Relaxed crystal structures

CuMoCl4 (P-1), relaxed in r2SCAN+rVV10:
{"group": "P-1", "cell": {"a": 6.113, "b": 7.193, "c": 5.886, "alpha": 92.91, "beta": 96.78, "gamma": 88.49}, "sites": [["Mo", "2i", -0.0019, 0.1084, 0.2163], ["Cu", "2i", 0.4731, 0.5992, 0.6993], ["Cl", "2i", 0.2553, 0.1259, 0.9436], ["Cl", "2i", 0.2205, 0.8775, 0.4484], ["Cl", "2i", 0.2235, 0.3557, 0.4413], ["Cl", "2i", 0.2369, 0.6402, 0.9475]]}

CuCl (P42/ncm), no spin, relaxed in r2SCAN+rVV10:
{"group": "P4_2/ncm", "origin": 2, "cell": {"a": 3.834, "c": 11.396}, "sites": [["Cu", "4d", 0, 0, 0], ["Cl", "4e", 0.25, 0.25, 0.1452]]}

CuMoCl5 (C2/m), relaxed in r2SCAN+rVV10:
{"group": "C2/m", "cell": {"a": 6.345, "b": 16.493, "c": 6.25, "beta": 110.96}, "sites": [["Mo", "4g", 0, 0.0873, 0], ["Cu", "4g", 0, 0.3029, 0], ["Cl", "4i", 0.2537, 0, 0.2799], ["Cl", "8j", 0.7485, 0.0993, 0.2095], ["Cl", "8j", 0.2169, 0.1997, 0.2395]]}

CuMoCl4 (P-1), relaxed in r2SCAN+rVV10:
{"group": "P-1", "cell": {"a": 5.955, "b": 7.188, "c": 6.226, "alpha": 91.24, "beta": 108.9, "gamma": 93.76}, "sites": [["Mo", "2i", 0.2103, 0.1073, 0.0013], ["Cu", "2i", 0.6321, 0.3814, 0.6407], ["Cl", "2i", 0.0065, 0.1362, 0.2689], ["Cl", "2i", 0.4981, 0.1099, 0.7725], ["Cl", "2i", 0.498, 0.3562, 0.2419], ["Cl", "2i", 0.0257, 0.3513, 0.7701]]}

CuScMoCl7 (P-1), relaxed in r2SCAN+rVV10:
{"group": "P-1", "cell": {"a": 6.251, "b": 12.604, "c": 6.276, "alpha": 95.63, "beta": 109.34, "gamma": 75.66}, "sites": [["Mo", "2i", 0.9418, 0.118, 0.0019], ["Sc", "2i", 0.3467, 0.2861, 0.0062], ["Cu", "2i", 0.7122, 0.4125, 0.6602], ["Cl", "2i", 0.2554, 0.0017, 0.268], ["Cl", "2i", 0.0993, 0.2707, 0.2323], ["Cl", "2i", 0.174, 0.1362, 0.7674], ["Cl", "2i", 0.621, 0.2655, 0.7667], ["Cl", "2i", 0.6841, 0.1387, 0.2307], ["Cl", "2i", 0.5261, 0.4237, 0.2628], ["Cl", "2i", 0.0801, 0.4256, 0.7517]]}

Rb2CuMoCl6 (P-6m2), relaxed in r2SCAN+rVV10:
{"group": "P-6m2", "cell": {"a": 7.046, "c": 11.379}, "sites": [["Mo", "2g", 0, 0, 0.1196], ["Cu", "2i", "2/3", "1/3", 0.3863], ["Rb", "1e", "2/3", "1/3", 0], ["Rb", "1b", 0, 0, 0.5], ["Rb", "2h", "1/3", "2/3", 0.2773], ["Cl", "3j", 0.1712, 0.8288, 0], ["Cl", "6n", 0.8361, 0.1639, 0.2398], ["Cl", "3k", 0.5009, 0.4991, 0.5]]}

CuScWCl7 (P-1), relaxed in r2SCAN+rVV10:
{"group": "P-1", "cell": {"a": 6.23, "b": 12.475, "c": 6.292, "alpha": 95.47, "beta": 109.02, "gamma": 75.56}, "sites": [["W", "2i", 0.9459, 0.109, 0.0012], ["Sc", "2i", 0.3457, 0.2852, 0.0066], ["Cu", "2i", 0.7147, 0.4098, 0.658], ["Cl", "2i", 0.2636, 0.0018, 0.2752], ["Cl", "2i", 0.0972, 0.2665, 0.2302], ["Cl", "2i", 0.1714, 0.1346, 0.7672], ["Cl", "2i", 0.6242, 0.2618, 0.769], ["Cl", "2i", 0.6863, 0.136, 0.2285], ["Cl", "2i", 0.5235, 0.4233, 0.2639], ["Cl", "2i", 0.0814, 0.426, 0.7514]]}
